Relaxed structures: amorphous SiO2/HfO2 with an oxide layer of 75% Sn and 25% Dy

Each slab has the added oxide between SiO2 below and HfO2 above. Learned potentials melted, quenched and relaxed it. DFT then relaxed only its middle, for up to 12 steps.

A slab (Dy2Hf24O111Si24Sn6), relaxed in r2SCAN:
167
Lattice="10.5 0 0 0 10.5 0 0 0 29" pbc="T T F"
O 6.755 5.609 5.143
O 3.919 6.022 5.134
O 10.026 8.776 5.15
O 9.316 6.219 5.151
O 8.464 3.611 5.318
O 1.366 6.71 5.316
O 8.96 0.891 5.532
Si 8.218 5.173 5.717
Si 10.4 7.28 5.718
O 2.693 2.35 5.83
Si 5.292 5.45 5.817
O 5.055 3.831 5.885
O 0.951 0.298 5.998
Si 9.948 10.167 6
Si 8.991 2.382 6.237
Si 2.692 6.386 6.168
O 4.995 1.237 6.525
Si 4.161 2.634 6.502
O 0.071 2.704 6.509
Si 1.38 1.749 6.596
O 3.12 7.67 7.062
O 5.299 9.043 7.136
O 5.401 6.365 7.184
O 2.547 5.173 7.261
O 8.339 5.241 7.336
O 10.437 7.407 7.349
O 9.418 9.768 7.498
O 8.08 2.36 7.591
Si 5.199 0.071 7.651
Si 4.609 7.704 7.719
O 3.86 3.095 8.024
O 1.715 1.569 8.159
Si 9.597 8.398 8.348
O 6.625 0.3 8.359
O 3.906 0.121 8.629
Si 3.162 4.442 8.589
O 8.208 7.57 8.617
Si 8.342 5.941 8.777
Si 7.294 1.719 8.859
Si 2.698 0.954 9.305
O 4.81 7.361 9.284
O 6.01 2.595 9.372
O 9.669 5.307 9.382
O 1.85 4.542 9.556
O 6.956 5.626 9.637
O 4.446 4.67 9.745
O 0.025 8.606 9.664
O 8.317 1.706 10.071
Si 5.475 6.092 10.081
O 1.876 10.383 10.127
O 3.392 2.125 10.208
Si 0.375 4.707 10.302
Si 4.811 2.88 10.411
O 2.474 7.787 10.627
Si 1.326 8.944 10.624
O 10.445 3.197 10.713
Si 9.319 2.137 11.283
O 0.422 5.878 11.423
O 5.172 6.381 11.607
O 9.897 0.738 11.779
O 5.212 2.77 11.928
Sn 3.341 6.913 12.212
O 9.102 7.96 12.194
O 1.001 9.167 12.192
O 8.561 2.896 12.491
Si 9.924 6.602 12.556
O 8.791 5.477 12.833
O 5.782 0.215 12.942
O 2.764 5.194 12.891
O 3.297 1.18 12.974
Sn 9.625 9.702 12.972
Si 4.852 1.573 13.112
Si 9.102 4.036 13.523
O 3.527 8.078 13.744
O 0.205 3.885 13.839
O 0.434 6.9 13.781
Dy 2.352 10.005 13.838
O 8.193 10.201 14.318
Sn 1.526 5.351 14.438
O 5.386 2.052 14.573
O 0.22 10.254 14.559
O 8.348 3.934 14.948
Sn 6.255 0.217 14.961
O 4.22 10.162 15.317
O 2.89 5.889 15.839
Sn 9.311 0.333 15.931
Dy 4.21 7.807 15.993
O 6.337 8.99 16.147
O 0.493 5.224 16.162
O 2.197 9.163 16.188
O 7.492 1.329 16.302
Sn 9.675 3.777 16.386
O 2.499 1.401 16.459
O 10.324 1.923 16.531
Si 3.151 10.476 16.496
O 8.91 9.844 17.585
O 8.279 3.865 17.835
Hf 1.991 5.525 17.754
O 2.91 3.689 17.907
O 5.682 7.037 17.941
O 3.15 7.296 17.896
O 3.695 9.987 17.919
O 8.235 6.991 18.035
O 5.737 3.704 18.13
O 0.416 3.794 18.13
Hf 7.067 8.755 18.132
Hf 6.936 2.021 18.194
Hf 1.62 2.074 18.191
O 0.634 7.109 18.219
O 0.871 0.101 18.315
O 6.164 0.177 18.321
Hf 6.961 5.428 18.504
Hf 1.806 8.788 18.502
O 8.502 1.763 19.372
Hf 9.688 0.014 19.546
O 3.224 1.734 19.463
Hf 4.227 3.626 19.522
O 3.174 5.44 19.599
Hf 4.337 7.144 19.625
Hf 9.618 7.077 19.609
Hf 4.575 0.108 19.651
Hf 9.631 3.706 19.702
O 8.426 8.907 19.77
O 5.693 1.943 20.047
O 0.439 1.979 20.041
O 8.334 5.332 19.95
O 3.152 8.835 20.003
O 5.741 8.779 19.957
O 0.343 5.353 20.131
O 5.671 5.43 20.076
O 0.423 8.824 20.086
O 4.528 0.118 21.733
O 9.778 0.123 21.73
O 4.532 3.619 21.733
O 9.781 3.624 21.732
O 4.534 7.124 21.735
O 9.785 7.117 21.733
O 1.803 0.118 21.926
O 7.052 0.119 21.929
O 1.807 3.619 21.928
O 7.056 3.62 21.927
O 1.812 7.118 21.927
O 7.059 7.117 21.928
Hf 0.689 1.869 22.213
Hf 5.938 1.87 22.216
Hf 0.691 5.37 22.217
Hf 5.942 5.368 22.217
Hf 0.691 8.867 22.213
Hf 5.939 8.867 22.218
Hf 3.274 0.117 23.315
Hf 8.523 0.119 23.314
Hf 3.274 3.616 23.317
Hf 8.526 3.619 23.316
Hf 3.277 7.117 23.318
Hf 8.528 7.118 23.317
O 2.125 1.866 23.743
O 4.565 1.868 23.685
O 7.375 1.871 23.744
O 9.816 1.871 23.683
O 2.128 5.369 23.746
O 4.569 5.366 23.686
O 7.379 5.368 23.746
O 9.819 5.369 23.688
O 2.127 8.867 23.742
O 4.569 8.87 23.69
O 7.377 8.867 23.743
O 9.818 8.871 23.681

A slab (Dy2Hf24O111Si24Sn6), relaxed in r2SCAN:
167
Lattice="10.5 0 0 0 10.5 0 0 0 29" pbc="T T F"
O 9.346 1.275 5.146
O 10.116 6.56 5.131
O 10.09 9.16 5.061
O 9.196 4.045 5.277
O 2.081 8.043 5.371
Si 0.441 7.893 5.643
O 7.469 5.895 5.811
Si 9.2 10.285 5.837
Si 9.087 5.543 5.922
O 7.614 9.796 5.934
O 4.703 9.292 5.961
O 5.853 1.203 6.128
Si 9.341 2.633 6.066
O 4.55 5.86 6.118
Si 3.198 8.731 6.443
Si 6.062 10.117 6.473
O 5.995 3.833 6.589
Si 6.083 5.442 6.585
O 8.076 2.392 7.046
O 0.166 2.857 6.968
O 2.293 9.936 7.037
Si 6.465 2.39 7.071
O 10.027 10.475 7.242
Si 3.392 6.002 7.319
O 0.282 7.858 7.284
O 1.754 5.787 7.386
O 9.614 5.577 7.499
O 3.493 7.612 7.596
Si 1.002 10.329 7.937
O 6.267 6.156 8.028
Si 0.398 6.431 8.095
O 6.15 9.936 8.089
O 3.85 4.76 8.289
O 1.461 1.271 8.518
Si 0.568 2.601 8.51
O 6.029 2.026 8.588
O 1.496 3.805 9.035
Si 5.917 0.554 9.243
O 1.046 9.421 9.304
O 9.803 2.518 9.534
Si 3.034 4.03 9.469
Si 6.363 6.702 9.538
O 3.6 2.571 9.737
O 0.462 6.297 9.701
O 7.234 8.057 9.73
O 4.526 0.326 10.048
O 4.844 7.051 9.985
O 7.025 0.207 10.336
O 7.016 5.61 10.531
Si 3.544 1.365 10.782
O 3.166 4.875 10.815
Si 1.66 9.524 10.809
Si 7.089 9.179 10.917
O 3.03 8.664 10.969
O 2.11 0.616 11.08
Si 9.632 2.866 11.117
Si 0.367 5.696 11.226
Si 4.398 7.881 11.304
O 0.288 4.04 11.443
O 8.218 3.527 11.454
O 5.685 8.797 11.717
Si 7.16 4.685 11.839
O 8.403 9.224 11.751
O 9.546 6.331 11.855
O 0.605 9.121 11.913
O 9.993 1.622 12.084
O 5.747 4.031 12.15
O 1.552 6.173 12.208
O 3.706 1.967 12.277
Si 3.04 5.541 12.283
O 4.091 6.762 12.465
Sn 9.673 10.032 12.948
Dy 1.587 2.077 13.112
O 7.64 5.54 13.221
O 3.104 4.384 13.437
Si 9.079 6.403 13.399
Sn 4.785 3.179 13.611
O 8.974 7.953 13.841
O 0.606 0.365 14.052
O 5.563 1.621 14.36
O 8.239 10.344 14.435
O 9.925 5.596 14.522
O 8.197 3.217 14.754
O 5.341 4.622 15.029
O 2.438 1.942 15.061
Sn 7.349 4.835 15.505
Sn 8.102 8.564 15.601
Sn 8.173 1.486 15.677
O 2.376 6.851 15.691
O 2.765 9.751 15.761
Dy 4.768 0.353 15.909
O 7.268 6.737 15.857
Hf 1.239 0.605 16.027
O 6.195 9.099 16.022
Hf 0.545 6.005 16.195
Hf 3.857 5.39 16.296
O 9.784 0.748 16.416
O 9.908 7.834 16.353
O 6.608 1.31 16.798
O 2.076 4.51 16.752
Sn 2.727 8.309 17.162
O 7.401 4.258 17.396
O 4.382 6.996 17.354
O 4.532 4.102 17.642
O 10.006 5.255 17.65
O 4.32 1.619 17.79
O 1.34 1.741 17.761
O 8.095 9.16 17.792
O 1.104 9.637 17.765
Hf 6.04 8.215 17.946
O 4.287 9.454 17.884
O 1.33 7.093 18.108
Hf 2.813 3.057 18.211
Hf 6.212 2.788 18.293
Hf 9.976 8.367 18.341
O 8.226 1.952 18.644
O 6.973 6.784 18.802
Hf 8.032 5.228 19.237
Hf 7.812 0.281 19.387
Hf 1.211 0.439 19.444
Hf 0.66 5.489 19.422
Hf 4.357 0.303 19.454
O 9.651 6.939 19.642
O 6.047 1.379 19.735
O 2.308 4.316 19.66
O 6.119 9.391 19.681
O 9.777 9.915 19.733
O 2.79 1.658 19.813
O 6.486 4.084 19.824
O 9.727 4.208 19.935
O 2.612 9.585 19.881
O 0.92 0.2 21.516
O 4.431 0.195 21.521
O 7.931 0.199 21.518
O 0.915 5.447 21.514
O 4.43 5.444 21.515
O 7.919 5.45 21.517
O 0.92 2.924 21.707
O 4.423 2.918 21.705
O 7.92 2.923 21.709
O 0.925 8.174 21.703
O 4.428 8.171 21.708
O 7.926 8.172 21.714
Hf 2.672 4.037 21.995
Hf 6.172 4.041 21.999
Hf 9.669 4.042 21.997
Hf 2.676 9.29 22
Hf 6.179 9.29 22.003
Hf 9.676 9.294 22
Hf 0.921 1.457 23.099
Hf 4.424 1.456 23.1
Hf 7.923 1.456 23.1
Hf 0.922 6.707 23.094
Hf 4.425 6.704 23.097
Hf 7.925 6.704 23.101
O 2.673 0.165 23.467
O 6.18 0.166 23.471
O 9.676 0.166 23.474
O 2.672 2.606 23.525
O 6.169 2.607 23.529
O 9.671 2.608 23.527
O 2.672 5.415 23.459
O 6.174 5.415 23.473
O 9.67 5.416 23.469
O 2.673 7.854 23.525
O 6.173 7.856 23.53
O 9.679 7.857 23.527

A slab (Dy2Hf24O111Si24Sn6), relaxed in r2SCAN:
167
Lattice="10.5 0 0 0 10.5 0 0 0 29" pbc="T T F"
O 8.869 8.301 5.098
O 10.175 5.834 5.219
O 6.502 7.397 5.345
O 6.655 10.052 5.348
O 0.759 0.532 5.355
O 0.396 3.266 5.401
O 6.299 2.237 5.484
O 8.28 4 5.499
O 0.887 8.255 5.66
Si 7.415 8.677 5.742
Si 10.03 7.358 5.785
Si 9.808 4.388 5.893
O 5.803 4.938 5.897
Si 6.811 3.659 6.091
Si 0.844 1.93 6.206
Si 6.358 0.833 6.329
Si 0.954 9.727 6.341
Si 6.037 6.415 6.54
O 2.39 1.992 6.769
O 4.859 0.7 7.045
O 2.43 9.941 7.009
O 7.738 0.859 7.228
O 4.779 7.23 7.182
O 9.678 7.114 7.349
O 10.222 1.77 7.405
O 7.6 8.695 7.384
O 10.159 9.803 7.363
Si 3.263 0.778 7.479
O 9.866 4.404 7.508
O 6.827 3.411 7.687
O 7.197 6.24 7.699
Si 9.21 0.554 7.875
Si 8.287 7.394 8.117
O 2.878 5.903 8.249
O 4.265 3.652 8.506
Si 3.914 7.117 8.525
O 1.539 3.733 8.898
Si 5.82 3.408 8.956
Si 0.009 4.306 8.972
Si 2.964 4.474 9.039
O 3.198 0.954 9.061
O 3.13 8.406 9.117
O 9.073 0.398 9.459
O 6.013 1.942 9.611
O 0.146 5.742 9.665
O 8.65 7.505 9.678
O 4.922 6.732 9.771
O 9.532 3.463 9.965
O 6.069 4.489 10.139
O 0.704 8.182 10.076
Si 10.095 7.057 10.391
Si 2.222 8.507 10.474
Si 3.071 0.83 10.646
O 3.407 4.776 10.58
Si 4.897 5.451 10.778
Si 8.73 0.306 11.019
O 2.169 10.046 11.03
Si 5.961 1.317 11.096
O 7.121 0.2 11.227
O 2.355 2.147 11.21
O 4.526 0.629 11.316
Si 9.518 3.249 11.572
O 2.8 7.58 11.661
O 9.331 1.627 11.775
O 9.369 9.573 11.819
O 9.793 6.847 11.945
O 6.245 2.478 12.174
O 0.447 3.66 12.198
O 8.295 4.008 12.357
O 5.126 5.654 12.355
Si 1.774 2.794 12.573
Sn 8.151 7.874 12.555
Si 7.195 3.188 13.262
O 2.849 3.679 13.359
Sn 3.344 8.035 13.501
O 5.182 8.701 13.454
O 1.349 1.611 13.599
Dy 0.18 10.165 13.626
Sn 4.302 4.81 13.994
O 5.256 1.035 14.181
O 1.911 9.118 14.191
O 8.115 2.314 14.254
O 6.113 3.869 14.353
O 9.006 8.728 14.42
O 8.257 10.008 14.402
O 3.506 6.45 14.653
Sn 6.194 9.873 14.651
O 10.481 0.631 15.658
Dy 1.742 2.021 15.776
Sn 5.247 2.158 15.8
O 3.885 3.774 15.818
Hf 8.906 1.837 15.986
O 10.396 3.352 16.178
O 6.914 1.017 16.312
O 3.684 0.982 16.432
O 6.14 8.903 16.373
O 8.307 3.037 17.585
O 5.496 3.085 17.651
O 1.944 3.312 17.705
O 1.847 5.791 17.689
O 8.933 8.576 17.724
O 1.758 8.703 17.702
O 8.939 0.595 17.78
O 1.595 0.735 17.802
Sn 0.143 4.547 17.828
O 8.835 5.617 17.82
O 5.387 5.687 17.823
Hf 7.166 9.831 17.797
Hf 3.613 4.476 17.932
Hf 3.365 10.078 17.91
Hf 0.057 9.765 18.145
Hf 7.067 4.479 18.232
O 5.303 0.125 18.273
O 3.797 8.299 19.008
Hf 1.86 7.194 19.177
Hf 8.866 7.17 19.221
O 6.917 8.272 19.165
Hf 5.362 1.821 19.348
Hf 8.751 1.94 19.336
Hf 1.779 2.043 19.337
O 10.462 3.119 19.298
Hf 5.322 7.073 19.325
O 3.673 3.092 19.441
O 0.106 8.321 19.579
O 3.365 0.58 19.717
O 7.188 0.574 19.741
O 7.013 3.138 19.734
O 0.128 5.836 19.651
O 3.534 5.809 19.708
O 0.037 0.582 19.792
O 7.129 5.822 19.79
O 1.81 1.725 21.409
O 5.314 1.72 21.409
O 8.818 1.724 21.413
O 1.814 6.976 21.421
O 5.316 6.971 21.418
O 8.821 6.973 21.417
O 1.817 4.448 21.617
O 5.313 4.444 21.607
O 8.819 4.447 21.612
O 1.818 9.695 21.609
O 5.319 9.693 21.603
O 8.822 9.696 21.607
Hf 0.069 0.315 21.895
Hf 3.568 0.31 21.889
Hf 7.07 0.311 21.892
Hf 0.068 5.565 21.905
Hf 3.567 5.562 21.904
Hf 7.066 5.561 21.898
Hf 1.815 2.973 22.999
Hf 5.314 2.973 22.994
Hf 8.816 2.975 22.999
Hf 1.819 8.229 23.004
Hf 5.32 8.227 22.999
Hf 8.821 8.227 23
O 0.066 1.682 23.37
O 3.564 1.68 23.36
O 7.065 1.68 23.365
O 0.065 4.124 23.431
O 3.568 4.121 23.432
O 7.063 4.122 23.422
O 0.068 6.935 23.379
O 3.568 6.934 23.375
O 7.071 6.931 23.37
O 0.069 9.378 23.427
O 3.571 9.376 23.422
O 7.069 9.374 23.42

A slab (Dy2Hf24O111Si24Sn6), relaxed in r2SCAN:
167
Lattice="10.5 0 0 0 10.5 0 0 0 29" pbc="T T F"
O 4.819 0.511 5.115
O 2.461 5.691 5.279
O 5.513 8.206 5.267
O 2.208 0.648 5.443
O 7.657 6.452 5.42
O 1.726 8.403 5.382
O 7.354 10.024 5.383
O 10.147 10.12 5.355
O 3.628 3.132 5.469
O 5.112 5.533 5.456
O 10.402 6.494 5.649
Si 5.764 9.775 5.711
Si 3.611 1.467 5.792
Si 3.704 4.766 5.882
Si 6.106 6.777 5.859
Si 1.471 6.856 5.917
Si 1.202 9.896 5.862
Si 8.765 9.824 6.2
Si 8.962 6.721 6.391
O 8.879 8.307 6.796
O 5.441 9.821 7.318
O 8.666 0.412 7.39
O 3.866 1.414 7.392
O 8.414 3.063 7.537
O 3.632 4.993 7.502
O 1.766 6.825 7.526
O 6.324 6.992 7.465
O 1.096 9.805 7.466
O 8.94 5.704 7.671
Si 5.03 0.634 8.209
Si 7.987 1.631 8.186
O 6.371 1.542 8.259
Si 3.048 6.274 8.347
Si 8.961 4.293 8.467
O 4.09 7.516 8.545
O 0.04 3.918 8.828
Si 5.674 7.284 8.918
Si 1.091 10.306 8.991
O 0.992 1.427 9.055
O 4.639 0.448 9.733
O 8.419 1.468 9.733
O 7.917 4.301 9.715
O 2.41 9.703 9.676
Si 0.683 2.805 9.843
O 2.726 5.856 9.834
O 5.951 5.964 9.84
O 6.301 8.474 9.83
O 10.403 9.699 9.909
O 2.051 3.402 10.445
Si 6.796 4.931 10.746
Si 3.573 10.194 10.669
Si 2.132 4.933 10.983
O 10.191 2.574 11.12
O 0.63 5.459 11.206
Si 8.832 1.703 11.26
Si 5.932 8.786 11.421
O 4.294 8.941 11.373
O 5.632 4.067 11.524
Si 10.099 9.428 11.474
O 9.242 8.075 11.55
O 3.01 0.76 11.749
O 9.196 0.225 11.964
O 7.848 5.32 11.953
Sn 9.567 6.226 11.989
O 6.583 10.149 11.955
O 3.159 4.989 12.231
O 7.742 2.22 12.341
O 6.377 7.521 12.324
O 0.854 9.367 12.522
Si 4.549 4.349 12.754
Sn 1.855 0.419 13.252
Sn 7.448 0.498 13.517
O 0.51 1.698 13.668
O 4.252 3.05 13.677
O 5.37 5.307 13.786
O 10.286 6.166 13.766
Sn 6.033 7.163 14.222
O 4.705 8.713 14.159
O 7.977 9.223 14.46
O 5.735 0.729 14.565
Dy 7.109 3.755 14.57
O 7.767 5.96 14.655
O 3.216 0.44 14.754
O 8.364 1.769 14.845
Si 9.346 5.833 15.03
Si 4.667 10.06 14.996
O 9.431 4.217 15.33
Hf 10.304 2.256 15.434
Hf 3.774 2.433 15.565
O 1.884 2.862 15.717
Sn 9.339 9.078 15.818
O 0.116 0.1 15.963
O 5.573 3.478 16.047
O 9.796 7.09 16.026
O 5.837 7.18 16.131
O 4.738 9.939 16.591
O 9.795 2.115 17.53
O 4.282 1.967 17.662
O 9.437 9.048 17.77
O 6.914 1.809 18.002
O 1.787 5.186 17.996
O 9.723 5.155 18.019
O 4.522 5.3 17.98
O 7.049 5.256 17.973
Hf 5.819 6.92 18.039
O 1.616 9.007 17.968
Dy 0.398 7.023 18.125
O 6.724 8.907 18.11
Hf 0.429 0.187 18.219
Hf 5.688 0.195 18.181
O 1.633 1.865 18.173
Hf 5.671 3.62 18.165
Sn 0.465 3.625 18.427
O 4.16 7.429 19.149
O 4.157 0.02 19.455
Hf 3.095 1.869 19.516
Hf 8.257 1.885 19.546
Hf 8.347 5.324 19.528
Hf 3.12 5.378 19.454
Hf 8.184 8.859 19.523
O 9.441 0.203 19.58
O 9.364 7.176 19.629
Hf 2.853 8.868 19.552
O 4.236 3.542 19.693
O 9.476 3.479 19.854
O 6.929 3.584 19.947
O 6.896 7.058 19.939
O 1.635 0.114 19.993
O 6.912 0.14 20.003
O 1.75 3.624 20.022
O 1.749 7.088 19.976
O 2.831 1.848 21.632
O 8.084 1.848 21.65
O 2.827 5.347 21.631
O 8.079 5.352 21.649
O 2.833 8.861 21.633
O 8.088 8.858 21.65
O 0.302 1.848 21.836
O 5.558 1.85 21.842
O 0.299 5.347 21.832
O 5.553 5.352 21.835
O 0.305 8.85 21.837
O 5.559 8.853 21.841
Hf 1.419 0.1 22.118
Hf 6.673 0.101 22.135
Hf 1.415 3.598 22.115
Hf 6.669 3.601 22.132
Hf 1.414 7.099 22.114
Hf 6.668 7.101 22.133
Hf 4.078 1.85 23.222
Hf 9.336 1.846 23.232
Hf 4.077 5.35 23.22
Hf 9.333 5.346 23.231
Hf 9.338 8.848 23.233
Hf 4.081 8.853 23.221
O 2.788 0.105 23.593
O 8.042 0.1 23.611
O 2.784 3.601 23.589
O 5.224 3.603 23.65
O 8.038 3.599 23.606
O 2.785 7.102 23.583
O 8.039 7.101 23.606
O 10.481 7.095 23.648
O 5.228 0.1 23.654
O 10.485 0.097 23.653
O 10.481 3.597 23.65
O 5.223 7.1 23.651

A slab (Dy2Hf24O111Si24Sn6), relaxed in r2SCAN:
167
Lattice="10.5 0 0 0 10.5 0 0 0 29" pbc="T T F"
O 3.032 5.545 5.106
O 1.016 7.548 5.14
O 3.666 2.724 5.182
O 10.329 9.98 5.331
O 8.821 7.913 5.407
O 6.169 8.656 5.531
O 4.324 0.111 5.567
O 1.853 0.997 5.713
O 9.912 2.078 5.827
O 6.963 6.157 5.77
Si 2.386 6.914 5.787
O 3.54 8.05 5.768
Si 10.304 8.427 5.809
Si 3.625 4.202 5.872
Si 3.38 1.358 6.034
Si 0.332 0.782 6.149
Si 7.364 7.682 6.074
Si 4.714 9.126 6.112
O 5.187 4.408 6.239
O 7.902 3.769 6.259
O 10.488 4.592 6.551
Si 6.7 4.818 6.616
Si 9.413 3.357 6.694
O 2.556 3.998 7.095
O 1.871 6.428 7.271
O 10.494 8.426 7.439
Si 1.29 4.928 7.507
O 3.558 1.579 7.641
O 7.48 7.823 7.674
O 4.841 9.188 7.713
O 0.295 0.471 7.753
O 6.757 5.049 8.228
O 9.469 2.91 8.255
Si 10.331 9.633 8.528
O 4.723 3.605 8.855
Si 4.316 2.049 8.968
O 0.927 4.477 9.013
O 5.509 0.93 9.052
Si 5.18 9.834 9.14
Si 7.746 8.294 9.212
O 8.859 9.511 9.152
Si 10.295 3.447 9.542
Si 5.967 4.455 9.513
O 0.919 9.486 9.706
O 6.424 9.066 9.784
O 6.965 3.375 10.248
O 3.945 9.596 10.153
O 0.249 2.091 10.327
O 7.954 7.166 10.306
O 3.486 1.907 10.388
O 5.499 5.505 10.601
O 9.636 4.299 10.794
Si 0.77 9.247 11.275
O 8.36 1.496 11.437
O 10.374 7.915 11.504
Si 9.962 1.554 11.647
Si 7.068 2.485 11.571
Si 3.744 9.184 11.711
Si 4.101 1.596 11.846
O 5.714 1.599 11.775
Dy 6.459 6.884 11.85
O 2.184 8.817 11.907
O 0.06 0.08 11.961
Si 10.406 4.352 12.225
O 1.504 4.515 12.155
O 4.816 8.172 12.263
O 3.766 0.14 12.527
O 10.219 2.751 12.841
Si 9.963 7.333 12.929
O 3.41 2.475 13.032
O 7.134 3.295 12.982
O 9.829 5.684 13.024
O 8.445 7.908 13.213
Sn 2.553 4.257 13.793
O 4.333 4.997 13.953
O 0.461 7.972 14.039
O 1.421 0.146 14.308
O 6.718 6.281 14.366
Sn 6.76 2.109 14.559
Sn 3.217 1.044 14.72
O 8.371 1.116 14.732
O 5.17 1.017 14.833
O 1.686 5.633 14.901
Si 1.02 9.178 15.031
Sn 7.818 7.796 15.066
O 2.157 2.858 15.215
Dy 10.327 1.613 15.293
Sn 5.463 5.288 15.478
O 2.34 8.743 15.832
O 6.349 3.539 15.863
O 9.798 3.795 15.95
O 6.385 8.641 15.948
O 10.167 9.582 15.862
Sn 0.201 5.592 16.121
O 9.09 6.989 16.327
O 2.724 0.9 16.647
Hf 2.454 2.747 17.423
O 4.957 5.091 17.379
O 0.851 7.011 17.425
O 0.48 1.849 17.467
O 7.962 2.107 17.693
O 1.055 4.44 17.749
O 4.454 7.579 17.66
O 4.439 2.555 17.846
Hf 9.823 8.636 17.828
Hf 2.877 8.874 17.815
O 8.032 9.646 17.825
O 4.567 10.122 17.809
O 7.989 4.698 17.862
Hf 6.098 8.836 17.937
Hf 9.595 3.334 18.106
Hf 6.296 3.385 18.068
O 0.99 9.63 18.074
O 6.45 7.205 19.108
Hf 1.135 5.96 19.236
Hf 4.444 6.136 19.162
O 9.594 7.189 19.231
Hf 0.853 0.709 19.311
Hf 7.968 0.705 19.267
Hf 4.394 0.983 19.298
O 2.469 1.986 19.282
O 2.652 7.323 19.288
Hf 8.015 5.993 19.361
O 6.244 1.939 19.512
O 9.671 1.935 19.605
O 2.854 4.833 19.648
O 6.134 4.697 19.71
O 9.8 4.67 19.723
O 6.248 9.949 19.733
O 9.676 9.9 19.726
O 2.818 10.032 19.715
O 0.984 0.613 21.384
O 4.491 0.615 21.379
O 7.994 0.609 21.388
O 0.981 5.86 21.384
O 4.49 5.86 21.38
O 7.986 5.859 21.384
O 0.985 3.336 21.573
O 4.488 3.338 21.573
O 7.985 3.331 21.573
O 0.989 8.588 21.576
O 4.493 8.59 21.564
O 7.995 8.585 21.575
Hf 2.735 4.456 21.866
Hf 6.239 4.456 21.867
Hf 9.734 4.455 21.866
Hf 2.742 9.707 21.862
Hf 6.245 9.707 21.862
Hf 9.742 9.708 21.873
Hf 0.987 1.871 22.965
Hf 4.489 1.873 22.962
Hf 7.987 1.871 22.968
Hf 0.986 7.122 22.965
Hf 4.489 7.125 22.957
Hf 7.988 7.12 22.966
O 2.743 0.583 23.33
O 6.239 0.584 23.331
O 9.742 0.582 23.345
O 2.736 5.835 23.33
O 6.239 5.834 23.336
O 9.736 5.831 23.336
O 2.736 3.024 23.393
O 6.237 3.025 23.397
O 9.735 3.023 23.393
O 2.742 8.274 23.387
O 6.237 8.275 23.388
O 9.739 8.273 23.401
